Relaxed structures from a DFT study of an ordered monolayer of the phosphonic acid C18H39O3P (R-PO(OH)2 → RPO3* + H2, R = octadecyl) on bare Cu(111)

They can include metastable forms, forms that only their symmetry keeps from distorting, and reference structures, such as a clean host or a free molecule. Many lattices were held, and may come from another functional. Learned potentials proposed many of the starting structures, and made any amorphous part.

A slab (36 C, 28 Cu, 74 H, 6 O and 2 P atoms), relaxed in rev-vdW-DF2 with the first 14 atoms held:
146
Lattice="-6.2938 6.5407 0 -3.7763 -2.1802 0 0 0 54" pbc="T T F"
Cu -3.776 -0.727 1
Cu -1.259 -0.727 1
Cu -5.035 1.453 1
Cu -2.518 1.453 1
Cu -8.811 3.634 1
Cu -6.294 3.634 1
Cu -3.776 3.634 1
Cu -2.518 -1.453 3.055
Cu -6.294 0.727 3.055
Cu -3.776 0.727 3.055
Cu -1.259 0.727 3.055
Cu -7.553 2.907 3.055
Cu -5.035 2.907 3.055
Cu -6.294 5.087 3.055
Cu -6.27 2.205 5.147
Cu -7.572 4.373 5.122
Cu -5.048 4.387 5.118
Cu -3.777 -2.178 5.184
Cu -5.009 -0.001 5.203
Cu -2.523 0.01 5.19
Cu -3.742 2.197 5.16
Cu -3.813 3.682 7.13
Cu -1.32 -0.737 7.182
Cu -5.007 1.477 7.208
Cu -6.319 3.674 7.152
Cu -3.758 -0.771 7.303
Cu -2.475 1.469 7.283
O -8.068 2.783 8.629
O -6.727 4.972 8.734
O -3.068 -1.507 9.009
O -4.553 1.891 9.129
O -2.158 1.295 9.239
Cu -6.362 2.299 9.304
P -9.272 3.542 9.303
P -3.311 1.814 10.118
O -3.094 3.183 10.763
H -4.29 -0.143 11.023
H -5.184 4.222 11.057
C -5.336 5.318 11.057
H -8.148 3.549 11.404
C -3.708 0.682 11.466
H -7.445 5.526 11.513
H -2.753 0.259 11.822
C -6.472 5.7 12.006
H -3.913 -1.942 12.229
H -5.366 1.858 12.202
C -4.454 1.389 12.605
H -3.826 2.202 13.005
H -6.529 3.819 13.087
H -5.432 -0.405 13.313
C -6.391 4.895 13.312
C -4.855 0.442 13.73
H -5.369 4.982 13.731
H -8.427 5.299 13.923
H -3.949 0.001 14.19
H -6.623 1.515 14.354
C -7.41 5.342 14.362
H -0.939 -0.135 14.608
C -5.687 1.131 14.808
H -5.146 2.021 15.182
H -7.671 3.472 15.43
H -2.783 1.496 15.599
C -7.394 4.52 15.653
C -6.026 0.21 15.977
H -6.36 4.48 16.053
H -3.051 -1.333 16.288
H -5.085 -0.168 16.424
H -4.042 3.411 16.63
C -8.332 5.086 16.724
H -1.703 -0.436 16.995
C -3.086 3.056 17.065
H -6.342 1.783 17.428
H -8.856 3.242 17.733
H -3.905 1.226 17.879
C -8.439 4.234 17.99
C -3.38 2.13 18.243
H -7.425 4.039 18.393
H -3.993 -1.392 18.65
H -2.422 1.769 18.668
H -5.162 3.149 18.924
C -3.007 -1.66 19.079
C -4.203 2.789 19.346
H -2.545 -0.703 19.39
H -3.677 3.694 19.707
H -6.25 5.242 20.002
H -5.024 0.962 20.168
C -9.516 3.996 20.308
C -4.488 1.862 20.526
H -8.533 3.681 20.713
H -3.528 1.494 20.941
H -1.22 0.666 21
H -6.256 2.896 21.224
C -4.031 -1.867 21.416
C -5.295 2.529 21.637
H -3.499 -0.957 21.756
H -4.758 3.431 21.991
H -7.366 5.043 22.275
H -6.114 0.706 22.468
C -6.82 5.945 22.616
C -5.574 1.606 22.821
H -5.857 5.576 23.023
H -4.612 1.236 23.23
H -2.278 0.461 23.326
H -7.334 2.648 23.527
C -1.32 0.082 23.734
C -6.373 2.276 23.936
H -4.547 -1.204 24.087
H -5.831 3.174 24.289
H -8.453 4.808 24.565
H -3.422 2.635 24.767
C -1.607 -0.84 24.92
C -6.652 1.352 25.12
H -6.943 5.317 25.325
H -5.691 0.977 25.526
H -3.355 0.215 25.642
H -4.631 4.578 25.836
C -2.397 -0.169 26.044
C -7.445 2.022 26.241
H -1.844 0.721 26.402
H -6.898 2.918 26.592
H -9.523 4.549 26.865
H -4.487 2.379 27.073
C -2.679 -1.1 27.224
C -3.944 3.277 27.425
H -8.012 5.059 27.623
H -2.98 2.905 27.827
H -4.44 -0.08 27.968
H -5.706 4.302 28.154
C -3.467 -0.441 28.357
C -4.735 3.943 28.55
H -2.929 0.462 28.703
H -7.974 2.669 28.89
H -0.466 -0.099 29.189
H -5.519 2.117 29.398
C -3.71 -1.376 29.542
C -4.984 3.021 29.744
H -9.028 4.808 29.925
H -4.011 2.666 30.135
H -5.484 -0.379 30.335
H -6.755 4.042 30.514
C -4.496 -0.728 30.682
C -5.773 3.687 30.871
H -3.962 0.146 31.088
H -5.232 4.562 31.271
H -0.887 0.744 31.51
H -5.952 2.991 31.706

A slab (28 Cu atoms), relaxed in rev-vdW-DF2 with the first 14 atoms held:
28
Lattice="-6.2938 6.5407 0 -3.7763 -2.1802 0 0 0 54" pbc="T T F"
Cu -3.776 -0.727 1
Cu -1.259 -0.727 1
Cu -5.035 1.453 1
Cu -2.517 1.453 1
Cu -8.811 3.634 1
Cu -6.294 3.634 1
Cu -3.776 3.634 1
Cu -2.518 -1.453 3.055
Cu -6.294 0.727 3.055
Cu -3.776 0.727 3.055
Cu -1.259 0.727 3.055
Cu -7.553 2.907 3.055
Cu -5.035 2.907 3.055
Cu -6.294 5.087 3.055
Cu -5.029 -0.005 5.144
Cu -2.511 -0.004 5.145
Cu -6.286 2.176 5.143
Cu -3.77 2.177 5.144
Cu -10.063 4.357 5.145
Cu -7.544 4.356 5.146
Cu -5.026 4.357 5.145
Cu -3.772 -0.735 7.231
Cu -5.031 1.445 7.23
Cu -2.513 1.445 7.231
Cu -8.808 3.625 7.234
Cu -6.29 3.624 7.231
Cu -3.773 3.625 7.23
Cu -7.548 5.805 7.232

A slab (36 C, 28 Cu, 74 H, 6 O and 2 P atoms), relaxed in rev-vdW-DF2 with the first 14 atoms held:
146
Lattice="-6.2938 6.5407 0 -3.7763 -2.1802 0 0 0 54" pbc="T T F"
Cu -3.776 -0.727 1
Cu -1.259 -0.727 1
Cu -5.035 1.453 1
Cu -2.518 1.453 1
Cu -8.811 3.634 1
Cu -6.294 3.634 1
Cu -3.776 3.634 1
Cu -2.518 -1.453 3.055
Cu -6.294 0.727 3.055
Cu -3.776 0.727 3.055
Cu -1.259 0.727 3.055
Cu -7.553 2.907 3.055
Cu -5.035 2.907 3.055
Cu -6.294 5.087 3.055
Cu -6.263 2.214 5.124
Cu -3.762 2.161 5.146
Cu -7.55 4.379 5.149
Cu -5.052 4.4 5.114
Cu -3.762 -2.157 5.16
Cu -5.038 -0.025 5.228
Cu -2.521 0.005 5.206
Cu -3.794 3.654 7.04
Cu -1.18 -0.622 7.195
Cu -5.062 1.45 7.221
Cu -6.231 3.614 7.224
Cu -3.746 -0.718 7.344
Cu -2.551 1.462 7.38
O -7.798 4.281 8.194
O -0.11 0.037 8.949
O -5.091 4.343 9.016
O -2.832 0.641 9.237
O -5.224 1.227 9.209
P -8.828 3.725 9.204
Cu -7.057 1.545 9.379
P -3.972 1.126 10.174
H -7.119 3.662 10.811
O -3.732 2.46 10.874
C -8.169 4.019 10.857
H -8.104 5.116 10.963
H -4.852 -0.91 11.087
C -4.288 -0.06 11.506
H -3.297 -0.435 11.818
H -5.135 4.438 11.874
C -8.905 3.353 12.024
H -6.181 5.868 12.043
H -5.972 0.968 12.396
C -4.984 0.592 12.708
H -4.391 1.466 13.03
H -7.202 3.312 13.36
C -8.243 3.69 13.361
H -8.165 4.793 13.453
H -1.943 0.919 13.582
C -5.163 -0.354 13.895
H -4.173 -0.702 14.253
H -6.276 5.645 14.516
H -5.223 4.226 14.563
C -5.217 5.334 14.581
H -3.146 2.798 14.683
C -5.911 0.334 15.037
H -5.399 1.289 15.277
H -8.302 4.759 15.84
C -8.41 3.657 15.902
H -7.385 3.262 16.034
H -2.733 0.71 16.085
C -2.262 1.688 16.315
H -5.028 -0.722 16.71
H -4.099 2.599 16.99
H -6.514 5.875 16.961
C -5.484 5.506 17.129
H -5.573 4.409 17.244
C -3.081 2.41 17.384
H -6.414 1.231 17.563
H -8.546 5.02 18.261
C -8.717 3.937 18.42
H -3.624 0.664 18.553
H -7.721 3.506 18.644
C -3.191 1.672 18.717
H -2.176 1.506 19.133
H -5.057 2.583 19.315
H -0.562 -0.178 19.388
C -5.862 5.935 19.627
C -4.04 2.437 19.732
H -6.036 4.857 19.806
H -3.619 3.454 19.863
H -2.595 -1.068 20.703
C -9.105 4.406 20.902
H -4.567 0.741 20.975
C -4.152 1.762 21.097
H -8.131 3.948 21.168
H -3.139 1.63 21.528
H -6.033 2.68 21.637
H -0.961 0.39 21.828
C -5.022 2.552 22.075
C -6.278 6.479 22.096
H -4.608 3.574 22.189
H -6.488 5.413 22.307
H -3.05 -0.494 23.15
H -5.537 0.867 23.332
C -3.223 -1.567 23.358
C -5.149 1.899 23.45
H -8.522 4.552 23.603
H -4.141 1.795 23.9
H -7.061 2.779 23.954
H -1.368 0.867 24.329
C -6.056 2.67 24.409
H -5.667 3.701 24.536
C -4.138 -1.708 24.574
H -6.804 5.939 24.799
H -3.517 0.087 25.605
H -6.572 0.97 25.642
C -3.604 -0.996 25.816
C -6.19 2.002 25.777
H -2.575 -1.346 26.023
H -5.186 1.896 26.232
H -8.114 2.852 26.304
C -7.103 2.752 26.748
H -1.722 1.31 26.86
H -6.726 3.787 26.882
C -4.462 -1.201 27.063
H -0.754 -0.105 27.285
H -3.814 3.217 27.975
H -3.898 0.622 28.079
C -7.212 2.07 28.112
C -3.926 -0.466 28.291
H -2.874 -0.763 28.464
H -6.199 1.966 28.548
H -5.351 5.097 28.67
C -8.113 2.809 29.103
H -7.732 3.84 29.246
H -2.014 1.758 29.391
C -4.736 -0.712 29.562
H -0.977 0.382 29.778
H -4.794 3.255 30.305
C -4.435 4.29 30.46
H -4.178 1.121 30.551
C -4.19 0.038 30.776
H -3.133 -0.246 30.932
H -7.197 2.02 30.893
H -6.384 5.071 31.053
C -5.356 5.006 31.447
H -8.786 3.855 31.64
H -2.263 2.241 31.94
C -4.978 -0.21 32.062
H -1.164 0.906 32.349
H -5.401 4.479 32.413
H -4.573 0.377 32.902

A slab (36 C, 28 Cu, 74 H, 6 O and 2 P atoms), relaxed in rev-vdW-DF2 with the first 14 atoms held:
146
Lattice="-6.2938 6.5407 0 -3.7763 -2.1802 0 0 0 54" pbc="T T F"
Cu -3.776 -0.727 1
Cu -1.259 -0.727 1
Cu -5.035 1.453 1
Cu -2.518 1.453 1
Cu -8.811 3.634 1
Cu -6.294 3.634 1
Cu -3.776 3.634 1
Cu -2.518 -1.453 3.055
Cu -6.294 0.727 3.055
Cu -3.776 0.727 3.055
Cu -1.259 0.727 3.055
Cu -7.553 2.907 3.055
Cu -5.035 2.907 3.055
Cu -6.294 5.087 3.055
Cu -7.559 4.358 5.135
Cu -5.022 4.384 5.111
Cu -5.027 0.011 5.188
Cu -2.523 0.022 5.161
Cu -6.267 2.211 5.166
Cu -3.741 2.21 5.19
Cu -6.304 6.517 5.173
Cu -3.845 -0.768 7.19
Cu -4.986 1.512 7.218
Cu -6.243 3.737 7.156
Cu -3.716 3.79 7.224
Cu -7.62 5.77 7.174
Cu -2.49 1.479 7.323
O -2.642 -1.508 8.518
O -5.105 4.646 8.484
O -4.542 1.463 9.144
O -2.107 1.168 9.327
P -8.7 3.741 9.363
Cu -6.142 2.342 9.517
O -7.271 3.766 9.885
P -3.312 1.673 10.139
O -3.255 3.111 10.644
H -7.015 6.014 10.555
C -5.95 6.028 10.819
H -3.194 -1.674 11.159
H -4.283 -0.185 11.238
C -3.674 0.655 11.605
H -5.769 4.018 11.657
C -5.587 5.062 11.949
H -2.708 0.248 11.959
H -8.285 2.96 12.175
H -5.375 1.737 12.411
C -4.405 1.349 12.769
H -7.485 5.431 12.905
H -3.82 2.218 13.116
C -6.41 5.422 13.179
H -5.199 -0.513 13.54
H -9.945 4.277 13.484
C -4.646 0.366 13.926
H -6.587 3.484 14.116
H -3.669 -0.024 14.278
C -6.233 4.499 14.375
H -5.158 4.396 14.624
H -6.405 1.298 14.776
C -5.413 0.945 15.118
H -8.043 5.251 15.268
H -4.887 1.842 15.499
C -6.999 5.036 15.578
H -2.351 1.224 15.883
H -6.569 6.013 15.872
C -5.608 -0.056 16.266
H -7.509 3.156 16.511
H -4.617 -0.407 16.617
C -7.035 4.116 16.79
H -3.602 3.056 17.09
H -6.003 3.867 17.109
C -2.616 2.7 17.45
H -8.802 5.052 17.594
H -5.871 1.418 17.831
C -7.798 4.745 17.95
H -3.361 0.818 18.236
H -7.29 5.68 18.257
C -2.84 1.722 18.609
H -8.478 2.902 18.853
H -1.861 1.37 18.991
C -7.963 3.833 19.159
H -4.615 2.703 19.361
H -6.966 3.522 19.531
C -3.645 2.34 19.757
H -3.428 -1.693 19.889
H -3.119 3.241 20.126
C -8.745 4.501 20.285
H -4.442 0.495 20.578
H -8.212 5.416 20.611
C -3.913 1.4 20.936
H -5.741 4.861 21.159
H -2.949 1.042 21.349
C -8.99 3.597 21.487
H -5.692 2.418 21.628
H -8.018 3.255 21.897
C -4.73 2.062 22.049
H -0.689 0.274 22.164
H -4.204 2.971 22.398
C -9.796 4.284 22.585
H -2.969 -1.344 22.914
H -5.55 0.248 22.911
C -5.016 1.157 23.25
H -6.823 4.658 23.465
H -4.057 0.801 23.677
C -6.294 5.574 23.793
H -6.792 2.199 23.916
H -5.332 5.229 24.222
C -5.832 1.848 24.345
H -1.775 0.082 24.443
H -5.299 2.762 24.675
C -0.815 -0.265 24.875
H -4.06 -1.53 25.198
H -2.875 2.23 25.229
C -6.119 0.963 25.558
H -7.921 4.479 25.77
H -5.161 0.613 25.991
C -7.394 5.398 26.092
H -4.123 4.19 26.212
H -6.435 5.059 26.531
C -6.939 1.664 26.644
H -2.882 -0.089 26.718
H -6.41 2.579 26.971
C -1.924 -0.428 27.16
H -1.396 0.494 27.472
H -3.973 2.043 27.531
C -3.446 2.96 27.859
H -9.027 4.327 28.082
H -6.261 0.436 28.288
C -8.507 5.255 28.391
H -5.241 3.971 28.525
H -7.549 4.927 28.842
C -4.266 3.654 28.946
H -4.004 -0.238 28.982
H -7.532 2.406 29.256
C -3.048 -0.556 29.441
H -2.53 0.376 29.732
H -5.011 1.844 29.862
C -4.509 2.778 30.176
H -6.371 6.389 30.421
H -3.535 2.471 30.601
C -3.33 -1.398 30.684
H -6.33 3.769 30.861
H -8.686 4.864 31.195
C -5.343 3.471 31.253
H -3.957 -0.853 31.409
H -4.844 4.383 31.617
H -5.514 2.811 32.119

A slab (36 C, 28 Cu, 74 H, 6 O and 2 P atoms), relaxed in rev-vdW-DF2 with the first 14 atoms held:
146
Lattice="-6.2938 6.5407 0 -3.7763 -2.1802 0 0 0 54" pbc="T T F"
Cu -3.776 -0.727 1
Cu -1.259 -0.727 1
Cu -5.035 1.453 1
Cu -2.518 1.453 1
Cu -8.811 3.634 1
Cu -6.294 3.634 1
Cu -3.776 3.634 1
Cu -2.518 -1.453 3.055
Cu -6.294 0.727 3.055
Cu -3.776 0.727 3.055
Cu -1.259 0.727 3.055
Cu -7.553 2.907 3.055
Cu -5.035 2.907 3.055
Cu -6.294 5.087 3.055
Cu -5.015 -0.023 5.076
Cu -6.313 2.197 5.126
Cu -3.734 2.199 5.112
Cu -0.036 -0.001 5.166
Cu -7.568 4.407 5.185
Cu -5.029 4.37 5.153
Cu -2.532 0.049 5.407
Cu -4.918 1.389 6.99
Cu -8.86 3.599 7.158
Cu -6.327 3.639 7.176
Cu -3.949 -0.787 7.256
Cu -3.79 3.61 7.255
Cu -1.374 -0.77 7.54
Cu -2.767 1.205 8.352
O -6.089 1.066 8.582
O -5.272 3.408 8.836
O -8.436 4.377 8.897
O -0.783 0.686 9.041
P -5.374 2.053 9.621
O -4 1.486 9.949
P -9.637 4.467 9.952
O -6.191 5.35 10.592
H -7.391 2.622 10.666
H -2.615 0.086 10.789
C -6.469 2.137 11.038
C -2.856 -0.891 11.222
H -6.725 1.082 11.249
H -8.202 5.225 11.595
H -4.839 -0.366 11.939
H -5.61 3.864 11.996
C -3.887 -0.757 12.343
C -5.937 2.855 12.282
H -5.063 2.316 12.687
H -4.108 -1.757 12.759
H -7.962 3.328 12.876
H -3.195 1.172 13.035
C -7.028 2.971 13.351
C -3.392 0.167 13.458
H -2.416 -0.198 13.832
H -7.265 1.97 13.763
H -6.46 4.928 14.052
H -5.371 0.57 14.232
C -6.652 3.926 14.483
C -4.376 0.281 14.621
H -5.696 3.607 14.942
H -4.514 -0.719 15.079
H -8.688 4.317 15.105
H -3.803 2.274 15.233
C -7.723 4.037 15.569
C -3.951 1.279 15.698
H -7.889 3.041 16.025
H -2.965 0.99 16.108
H -0.932 -0.499 16.203
H -5.955 1.663 16.417
C -7.373 5.044 16.662
C -4.964 1.401 16.837
H -6.398 4.776 17.112
H -3.111 -1.132 17.316
H -5.096 0.41 17.315
H -4.449 3.418 17.424
C -8.427 5.149 17.764
C -4.581 2.428 17.902
H -8.567 4.154 18.232
H -3.594 2.167 18.329
H -1.649 0.625 18.376
H -6.597 2.796 18.594
C -1.782 -0.37 18.845
C -5.61 2.543 19.027
H -7.094 5.915 19.288
H -3.811 -0.015 19.511
H -5.739 1.552 19.505
H -5.115 4.565 19.618
C -2.829 -0.267 19.954
C -5.246 3.574 20.095
H -2.96 -1.26 20.426
H -4.262 3.32 20.533
H -2.35 1.754 20.556
H -7.271 3.937 20.769
C -2.479 0.761 21.029
C -6.287 3.685 21.209
H -1.496 0.511 21.472
H -4.507 1.118 21.696
H -6.418 2.693 21.686
H -5.802 5.707 21.808
C -3.524 0.864 22.139
C -5.934 4.715 22.283
H -3.656 -0.13 22.61
H -3.038 2.883 22.745
H -4.951 4.463 22.725
H -7.961 5.076 22.951
C -3.173 1.889 23.216
C -6.979 4.822 23.393
H -2.192 1.634 23.661
H -5.201 2.254 23.877
H -7.112 3.828 23.866
H -3.978 -1.879 23.999
C -4.221 1.996 24.323
C -6.626 5.847 24.471
H -4.359 1.002 24.792
H -7.51 1.832 24.937
H -5.643 5.594 24.911
H -2.359 -0.335 25.146
C -3.871 3.017 25.404
C -1.374 -0.589 25.584
H -2.891 2.759 25.85
H -5.9 3.38 26.063
H -7.798 4.957 26.056
H -4.672 -0.749 26.188
C -4.922 3.118 26.509
C -1.016 0.436 26.66
H -5.062 2.12 26.968
H -3.803 -1.993 27.088
H -8.216 2.949 27.144
H -3.037 0.778 27.36
C -4.573 4.129 27.6
C -2.045 0.536 27.787
H -7.37 1.688 28.044
H -2.158 -0.455 28.268
H -6.598 4.49 28.259
H -5.353 0.382 28.364
C -5.626 4.215 28.706
C -1.681 1.573 28.849
H -5.772 3.211 29.147
H -4.46 -0.845 29.26
H -8.899 4.042 29.403
H -3.697 1.924 29.613
C -5.269 5.208 29.811
C -2.693 1.667 29.989
H -8.11 2.739 30.319
H -2.778 0.706 30.525
H -6.063 5.266 30.574
H -2.402 2.435 30.724

A slab (28 Cu atoms), relaxed in rev-vdW-DF2 with the first 14 atoms held:
28
Lattice="-6.2938 6.5407 0 -3.7763 -2.1802 0 0 0 54" pbc="T T F"
Cu -3.776 -0.727 1
Cu -1.259 -0.727 1
Cu -5.035 1.453 1
Cu -2.518 1.453 1
Cu -8.811 3.634 1
Cu -6.294 3.634 1
Cu -3.776 3.634 1
Cu -2.518 -1.453 3.055
Cu -6.294 0.727 3.055
Cu -3.776 0.727 3.055
Cu -1.259 0.727 3.055
Cu -7.553 2.907 3.055
Cu -5.035 2.907 3.055
Cu -6.294 5.087 3.055
Cu -5.025 0.001 5.13
Cu -2.512 0.002 5.14
Cu -6.303 2.178 5.133
Cu -3.77 2.2 5.157
Cu -10.041 4.34 5.161
Cu -7.555 4.361 5.15
Cu -5.02 4.379 5.187
Cu -6.325 3.664 7.149
Cu -3.759 -0.731 7.194
Cu -5.014 1.426 7.194
Cu -2.496 1.444 7.247
Cu -7.542 5.818 7.168
Cu -3.799 3.625 7.339
Cu -6.062 2.342 9.081

A slab (18 C, 16 Cu, 37 H, 3 O and 1 P atoms), relaxed in rev-vdW-DF2 with the first 8 atoms held:
75
Lattice="5.035 0 0 2.5175 4.3604 0 0 0 54" pbc="T T F"
Cu 2.518 1.453 1
Cu 5.035 1.453 1
Cu 3.776 3.634 1
Cu 6.294 3.634 1
Cu 1.259 0.727 3.055
Cu 3.776 0.727 3.055
Cu 2.518 2.907 3.055
Cu 5.035 2.907 3.055
Cu 3.77 2.179 5.119
Cu 2.541 0.017 5.168
Cu 6.268 2.202 5.184
Cu 2.512 4.336 5.159
Cu 3.825 3.643 7.14
Cu 5.005 1.375 7.16
Cu 2.458 1.491 7.181
Cu 6.297 3.616 7.939
O 4.496 3.448 9.044
O 4.516 0.891 9.106
O 2.291 2.158 9.157
P 3.782 2.174 9.595
H 1.26 0.055 11.344
C 3.926 2.258 11.388
H 5.007 2.128 11.58
H 3.411 1.386 11.827
H 2.333 3.616 11.972
C 3.439 3.583 11.988
H 1.355 1.578 13.375
H 5.072 3.71 13.39
C 3.966 3.779 13.411
C 1.05 0.749 14.045
H 4.982 0.813 14.121
H 3.628 2.945 14.057
H 2.777 0.909 15.334
C 1.674 0.97 15.422
H 6.601 3.129 15.367
H 1.383 0.143 16.099
C 6.332 2.306 16.058
H 5.231 2.361 16.174
H 4.36 0.344 17.348
H 3.065 2.492 17.288
C 1.965 2.545 17.41
C 6.627 3.882 18.047
H 1.702 1.722 18.103
H 5.528 3.93 18.183
H 3.379 4.081 19.249
H 4.673 1.928 19.325
C 7.315 4.129 19.387
C 4.427 1.105 20.025
H 2.032 3.306 20.086
H 3.329 1.152 20.168
H 1.186 1.303 21.22
H 5.002 3.512 21.309
C 5.123 1.351 21.363
C 4.756 2.687 22.005
H 4.877 0.528 22.061
H 3.658 2.736 22.148
H 6.549 2.877 23.202
H 2.817 0.727 23.313
C 5.451 2.925 23.345
H 5.204 2.096 24.037
C 5.083 4.255 23.999
H 3.985 4.303 24.138
H 4.354 0.069 25.205
C 3.256 0.114 25.345
H 3.15 2.277 25.351
C 2.886 1.434 26.019
H 5.525 3.635 26.022
H 1.786 1.485 26.145
H 4.658 1.585 27.248
C 3.56 1.63 27.377
H 3.445 3.809 27.422
H 3.299 0.783 28.038
C 3.177 2.945 28.053
H 2.09 2.996 28.233
H 3.683 3.067 29.023

A slab (18 C, 16 Cu, 37 H, 3 O and 1 P atoms), relaxed in rev-vdW-DF2 with the first 8 atoms held:
75
Lattice="5.035 0 0 2.5175 4.3604 0 0 0 54" pbc="T T F"
Cu 2.518 1.453 1
Cu 5.035 1.453 1
Cu 3.776 3.634 1
Cu 6.294 3.634 1
Cu 1.259 0.727 3.055
Cu 3.776 0.727 3.055
Cu 2.518 2.907 3.055
Cu 5.035 2.907 3.055
Cu 3.774 2.186 5.123
Cu 5.008 0.011 5.18
Cu 1.284 2.196 5.155
Cu 5.037 4.329 5.18
Cu 5.053 1.542 7.141
Cu 2.571 1.419 7.154
Cu 3.701 3.629 7.188
Cu 6.31 3.667 7.943
O 5.545 2.026 9.045
O 2.739 0.768 9.098
O 3.05 3.831 9.174
P 1.264 0.774 9.597
C 1.294 0.965 11.388
H 4.375 1.901 11.355
H 1.963 1.831 11.547
H 1.792 0.086 11.833
C 4.958 1.239 12.022
H 4.385 0.296 12.099
H 5.69 2.835 13.265
C 5.121 1.891 13.396
H 3.129 2.751 13.456
H 5.754 1.252 14.042
C 3.819 2.208 14.13
H 3.304 1.266 14.404
H 4.508 4.02 15.063
C 4.074 3.05 15.379
H 7.043 3.675 15.635
H 4.854 2.566 15.996
C 2.853 3.322 16.257
H 2.521 2.378 16.73
H 0.878 0.961 16.828
C 0.65 0.001 17.33
H 3.624 0.408 17.874
H 4.099 4.074 17.853
C 4.596 0.233 18.374
H 4.945 2.34 18.643
H 6.988 3.682 18.99
C 4.931 1.426 19.266
H 0.93 1.313 19.646
H 2.949 1.69 20.107
C 3.999 1.644 20.456
H 4.209 3.791 20.54
H 4.056 0.774 21.139
C 4.34 2.924 21.216
H 5.417 2.913 21.476
H 2.447 3.137 22.252
H 1.162 0.947 22.488
C 3.529 3.151 22.49
C 1.365 0.107 23.18
H 3.695 2.309 23.189
H 2.457 0.135 23.368
H 4.568 0.31 24.321
C 0.627 0.341 24.497
H 5.792 2.501 24.473
C 0.999 1.666 25.16
H 3.361 3.868 25.192
H 2.097 1.704 25.3
H 4.25 1.87 26.376
C 5.35 1.902 26.507
H 5.486 4.059 26.471
H 5.597 1.072 27.196
C 5.745 3.229 27.154
H 6.845 3.261 27.262
H 3.992 3.448 28.438
C 5.093 3.456 28.516
H 2.873 0.063 28.952
H 5.379 2.664 29.229

A slab (16 Cu atoms), relaxed in rev-vdW-DF2 with the first 8 atoms held:
16
Lattice="5.035 0 0 2.5175 4.3604 0 0 0 54" pbc="T T F"
Cu 2.518 1.453 1
Cu 5.035 1.453 1
Cu 3.776 3.634 1
Cu 6.294 3.634 1
Cu 1.259 0.727 3.055
Cu 3.776 0.727 3.055
Cu 2.518 2.907 3.055
Cu 5.035 2.907 3.055
Cu 3.775 2.18 5.119
Cu 6.293 2.182 5.123
Cu 5.037 4.36 5.122
Cu 7.551 4.359 5.122
Cu 5.032 1.449 7.191
Cu 2.513 1.453 7.192
Cu 3.777 3.632 7.189
Cu 6.292 3.632 7.195

A slab (18 C, 20 Cu, 37 H, 3 O and 1 P atoms), relaxed in rev-vdW-DF2 with the first 10 atoms held:
79
Lattice="-5.035 4.3604 0 -3.7763 -2.1802 0 0 0 54" pbc="T T F"
Cu -3.776 -0.727 1
Cu -1.259 -0.727 1
Cu -7.552 1.453 1
Cu -5.035 1.453 1
Cu -2.518 1.453 1
Cu -2.518 -1.453 3.055
Cu -6.294 0.727 3.055
Cu -3.776 0.727 3.055
Cu -1.259 0.727 3.055
Cu -5.035 2.907 3.055
Cu -5.03 -0.049 5.114
Cu -6.332 2.171 5.105
Cu -3.767 2.167 5.102
Cu -2.529 -0.045 5.226
Cu -5.05 4.345 5.267
Cu -5.069 1.414 6.999
Cu -2.499 1.39 7.193
Cu -7.555 1.432 7.276
Cu -6.298 3.588 7.358
Cu -3.805 -0.741 7.478
O -3.172 2.31 8.842
O -5.645 2.305 8.87
O -4.258 0.076 9.309
P -4.389 1.599 9.508
H -5.56 3.838 10.87
H -7.614 1.925 11.126
C -4.45 2.018 11.26
C -4.702 3.516 11.487
H -5.265 1.414 11.699
H -3.509 1.677 11.727
H -4.895 -0.95 12.46
H -3.228 -0.596 12.922
C -5 3.838 12.951
C -4.098 -1.235 13.176
H -5.845 3.207 13.291
H -4.14 3.558 13.592
H -5.717 0.811 14.088
C -4.563 -0.942 14.601
H -4.074 1.169 14.63
C -4.948 0.518 14.83
H -1.655 0.591 14.839
H -3.771 -1.231 15.32
H -6.618 2.55 15.693
C -5.482 0.793 16.235
H -4.992 2.902 16.284
H -6.359 0.145 16.426
C -5.873 2.253 16.457
H -4.722 0.497 16.986
H -2.529 -0.071 17.297
C -6.442 2.525 17.849
H -0.908 0.27 17.907
H -7.328 1.881 18.016
C -1.794 -0.375 18.069
H -5.703 2.221 18.616
H -3.496 1.665 18.908
H -5.652 -0.179 19.521
C -2.375 -0.104 19.456
H -3.263 -0.748 19.615
C -2.763 1.357 19.679
H -1.642 -0.41 20.228
H -4.474 3.39 20.543
H -6.621 1.546 21.136
C -3.343 1.621 21.067
H -4.23 0.976 21.224
C -3.729 3.08 21.303
H -2.609 1.309 21.836
H -4.189 -1.441 22.215
C -4.289 3.335 22.701
H -2.549 -1.096 22.767
H -5.17 2.684 22.87
C -3.422 -1.751 22.952
H -3.541 3.027 23.457
H -5.119 0.274 23.899
C -3.948 -1.506 24.367
H -1.04 0.013 24.55
H -3.481 0.623 24.487
C -4.344 -0.051 24.614
H -3.176 -1.812 25.097
H -4.741 0.099 25.63
